Relaxed crystal structures

TlCuO (C2/m), relaxed in r2SCAN+rVV10:
{"group": "C2/m", "cell": {"a": 12.084, "b": 4.219, "c": 5.126, "beta": 116.43}, "sites": [["Cu", "2a", 0, 0, 0], ["Cu", "2c", 0, 0, 0.5], ["O", "4i", 0.1199, 0, 0.8782], ["Tl", "4i", 0.3136, 0, 0.3413]]}

Cu2BeTe2 (P-4m2), relaxed in r2SCAN:
{"group": "P-4m2", "cell": {"a": 4.076, "c": 6.142}, "sites": [["Cu", "1a", 0, 0, 0], ["Cu", "1b", 0.5, 0.5, 0], ["Be", "1d", 0, 0, 0.5], ["Te", "2g", 0, 0.5, 0.2742]]}

TlPbCuO2 (P21/m), relaxed in r2SCAN+rVV10:
{"group": "P2_1/m", "cell": {"a": 7.134, "b": 3.525, "c": 8.328, "beta": 79.9}, "sites": [["Cu", "2e", 0.3404, 0.25, 0.0431], ["O", "2e", 0.3596, 0.25, 0.2582], ["O", "2e", 0.2725, 0.25, 0.845], ["Pb", "2e", 0.6478, 0.25, 0.3157], ["Tl", "2e", 0.8779, 0.25, 0.6915]]}

TlCu3O2 (R-3m), relaxed in r2SCAN+rVV10:
{"group": "R-3m", "cell": {"a": 5.92, "c": 9.725}, "sites": [["Tl", "3a", 0, 0, 0], ["Cu", "9e", 0.5, 0, 0], ["O", "6c", 0, 0, 0.2707]]}
